Crystal record: FeHI (P63/mmc)

FeHI was modelled from VHI (P63/mmc; itself a randomly generated crystal) by replacing V by Fe.

How was it computed?
GPAW relaxed the cell in PBE, with GPAW's PBE PAW data sets, plane waves to 600 eV, Gaussian smearing of 0.1 eV. That geometry also served for r2SCAN (VASP). A copy was also relaxed with the machine-learned potential SevenNet-0.

Computing times, on virtual CPUs of a shared server
Method | k-points | One run
PBE (GPAW) | 9×9×5 | 1.9 min on 2 CPUs
r2SCAN (VASP) | 9×9×5 | not given
SevenNet-0 | n/a | under 1 s on 1 CPU
One run is the wall time to compute the 6-atom cell from scratch, at fixed geometry with those k-points, plus any analysis of its bands, orbitals and charges, which differs between methods.

A machine-learned potential finds that this structure, once disturbed, distorts and gains at least 10 meV per atom. The formation energy's elemental references include the I2 molecule. Bulk FeHI was computed with parallel spins. At its relaxed geometry under PBE, the lower of two antiparallel starts ends about 20 meV per magnetic atom lower, so the moment, gap and stability given are not the ground state's.

Where are the atoms?
The crystal is hexagonal (P63/mmc). Its primitive cell in extended XYZ format, in Å:
6
Lattice="4.5977 0 0 -2.2989 3.9818 0 0 0 6.6978" pbc="T T T"
H 0 0 0
H 0 0 3.349
Fe 0 0 1.674
Fe 0 0 5.023
I 2.299 1.327 1.674
I 0 2.655 5.023

What does the calculation predict?
Property | PBE | SevenNet-0 | r2SCAN
Formation energy (eV/atom) | 0.284 | 0.197 | n/a
Spin moment per atom (μB) | 1.02 | n/a | 1.12
Volume per atom (Å³) | 20.44 | 18.50 | n/a
Bulk modulus (GPa) | n/a | 36 | n/a

It has no band gap in PBE, and the states at the Fermi level are mainly Fe d. In VASP, PBE gives a spin moment per atom of 0.93 μB and a volume per atom of 19.70 Å³. Local-orbital PBE in the program CP2K has no result, as it didn't converge within the allowed steps.

What is known of its stability?
At 0 K, local-orbital PBEsol in the program SIESTA finds it unstable in this magnetic order. In PBE it is unstable against its elements.